Relaxed structures from a DFT study of one Mg atom on free-standing pristine monolayer 1T-TiS2

They can include metastable forms and reference structures, such as a clean host or a free molecule. Learned potentials proposed many of the starting structures, and made any amorphous part.

A slab (MgS32Ti16, net moment 1 μB), relaxed in r2SCAN+rVV10:
49
Lattice="13.645 0 0 -6.8225 11.8169 0 0 0 17" pbc="T T F"
S 0.879 2.461 6.512
S 4.283 2.471 6.51
S 7.657 2.472 6.504
S 11.062 2.464 6.514
S -0.851 5.417 6.498
S 2.566 5.412 6.507
S 5.972 5.395 6.51
S 9.374 5.412 6.508
S 4.278 8.349 6.513
S 7.667 8.349 6.512
S -2.557 8.369 6.498
S 0.852 8.369 6.498
S -4.249 11.342 6.512
S -0.853 11.332 6.507
S 2.544 11.346 6.512
S 5.973 11.323 6.536
Ti -0.855 1.557 7.826
Ti -5.907 10.301 7.833
Ti 4.193 10.307 7.823
Ti 2.651 1.531 7.917
Ti 9.278 1.536 7.913
Ti -2.565 4.458 7.909
Ti 0.855 4.461 7.911
Ti 5.969 7.276 7.917
Ti -4.246 7.373 7.911
Ti -0.857 7.388 7.897
Ti 2.537 7.373 7.91
Ti -2.54 10.335 7.911
Ti 0.823 10.331 7.91
Ti 5.967 1.478 7.957
Ti 4.259 4.432 7.956
Ti 7.674 4.434 7.957
S 4.268 0.49 9.348
S 7.663 0.49 9.342
S -0.856 3.448 9.315
S 2.556 3.458 9.343
S 9.377 3.457 9.343
S -2.557 6.406 9.331
S 0.843 6.406 9.331
S 4.253 6.397 9.343
S 7.678 6.397 9.347
S -4.267 9.357 9.32
S -0.856 9.351 9.331
S 2.555 9.358 9.314
S 0.897 0.522 9.354
S 11.036 0.52 9.352
S 5.964 3.449 9.36
S 5.966 9.302 9.353
Mg 5.967 11.326 10.502

A slab (MgS32Ti16, net moment 1 μB), relaxed in r2SCAN+rVV10:
49
Lattice="13.645 0 0 -6.8225 11.8169 0 0 0 17" pbc="T T F"
S 7.679 8.321 6.444
S -4.22 11.345 6.446
S 5.927 11.349 6.447
S 0.854 2.453 6.506
S 4.297 2.471 6.489
S 7.676 2.461 6.517
S 11.054 2.474 6.486
S -0.859 5.412 6.481
S 2.566 5.412 6.482
S 5.979 5.382 6.488
S 9.376 5.382 6.489
S -2.563 8.373 6.504
S 0.853 8.378 6.48
S 4.272 8.373 6.506
S -0.827 11.346 6.49
S 2.532 11.348 6.485
Ti 7.669 10.34 7.61
Ti 2.628 1.54 7.866
Ti 9.349 1.495 7.948
Ti 12.714 1.544 7.863
Ti -2.558 4.437 7.92
Ti 0.849 4.449 7.876
Ti 4.254 4.435 7.919
Ti 5.951 7.291 7.866
Ti 9.397 7.295 7.868
Ti -0.845 7.382 7.875
Ti 2.547 7.384 7.875
Ti 0.846 10.335 7.919
Ti -2.475 10.375 7.869
Ti 4.167 10.378 7.863
Ti 5.996 1.493 7.951
Ti 7.674 4.401 7.95
S 0.85 0.506 9.275
S 4.255 0.491 9.314
S 11.087 0.492 9.311
S -0.857 3.45 9.311
S 2.554 3.451 9.312
S -2.561 6.404 9.314
S 0.849 6.403 9.302
S 4.258 6.403 9.311
S 7.672 6.409 9.313
S -4.256 9.35 9.278
S -0.856 9.356 9.314
S 2.554 9.357 9.31
S 5.958 9.351 9.274
S 7.67 0.489 9.355
S 5.959 3.453 9.35
S 9.381 3.452 9.355
Mg -5.973 10.343 10.556

A slab (MgS32Ti16, net moment 1 μB), relaxed in r2SCAN+rVV10:
49
Lattice="13.645 0 0 -6.8225 11.8169 0 0 0 17" pbc="T T F"
S 0.794 2.483 6.513
S 4.255 2.48 6.513
S 7.659 2.49 6.51
S 11.034 2.492 6.505
S -0.894 5.433 6.507
S 2.526 5.437 6.497
S 5.943 5.431 6.506
S 9.348 5.416 6.51
S -2.602 8.369 6.513
S 0.818 8.39 6.497
S 4.229 8.388 6.497
S 7.655 8.369 6.513
S -4.295 11.342 6.536
S -0.874 11.363 6.513
S 2.523 11.352 6.506
S 5.922 11.365 6.513
Ti 2.519 1.578 7.825
Ti -2.533 10.325 7.834
Ti 7.568 10.324 7.826
Ti 6.029 1.551 7.917
Ti 12.655 1.556 7.914
Ti 0.81 4.482 7.909
Ti 4.231 4.478 7.91
Ti 9.347 7.298 7.918
Ti -0.871 7.394 7.911
Ti 2.521 7.407 7.894
Ti 5.913 7.391 7.91
Ti 0.836 10.352 7.91
Ti 4.199 10.351 7.909
Ti 9.343 1.497 7.956
Ti 7.637 4.454 7.956
Ti 11.05 4.454 7.956
S 7.645 0.511 9.347
S 11.039 0.51 9.342
S -0.892 3.478 9.342
S 2.52 3.468 9.314
S 5.933 3.479 9.343
S -2.589 6.417 9.347
S 0.82 6.425 9.33
S 4.219 6.427 9.33
S 7.629 6.417 9.343
S -0.889 9.376 9.32
S 2.521 9.371 9.33
S 5.931 9.377 9.315
S 0.768 0.541 9.352
S 4.274 0.541 9.355
S 9.341 3.47 9.36
S -4.301 9.321 9.355
Mg -4.301 11.346 10.503

A slab (MgS32Ti16, net moment 1 μB), relaxed in r2SCAN+rVV10:
49
Lattice="13.645 0 0 -6.8225 11.8169 0 0 0 17" pbc="T T F"
S 0.897 2.483 6.443
S 11.044 2.487 6.447
S 5.974 11.276 6.444
S 4.29 2.483 6.489
S 7.649 2.484 6.486
S -0.852 5.408 6.506
S 2.592 5.425 6.488
S 5.971 5.416 6.517
S 9.348 5.428 6.486
S 4.273 8.336 6.488
S 7.67 8.337 6.49
S -2.565 8.366 6.481
S 0.86 8.366 6.482
S -4.269 11.328 6.504
S -0.853 11.332 6.481
S 2.567 11.328 6.506
Ti -0.854 1.48 7.61
Ti 2.643 1.511 7.868
Ti 5.967 1.475 7.92
Ti 9.286 1.513 7.864
Ti 4.289 4.446 7.95
Ti 0.923 4.497 7.865
Ti 7.644 4.451 7.948
Ti 11.006 4.496 7.864
Ti -4.262 7.393 7.92
Ti -0.858 7.401 7.876
Ti 2.551 7.392 7.918
Ti 4.245 10.247 7.866
Ti 7.688 10.248 7.869
Ti -2.551 10.338 7.876
Ti 0.838 10.336 7.875
Ti 5.968 7.354 7.951
S 0.86 0.489 9.279
S 4.26 0.493 9.314
S 7.671 0.495 9.311
S 11.074 0.488 9.275
S 2.55 3.446 9.313
S 9.382 3.447 9.311
S -0.855 3.459 9.275
S -2.562 6.404 9.311
S 0.848 6.405 9.311
S -4.267 9.358 9.315
S -0.856 9.358 9.301
S 2.552 9.357 9.311
S 5.966 9.363 9.314
S 5.965 3.444 9.355
S 4.253 6.407 9.35
S 7.675 6.407 9.355
Mg 12.787 1.48 10.557
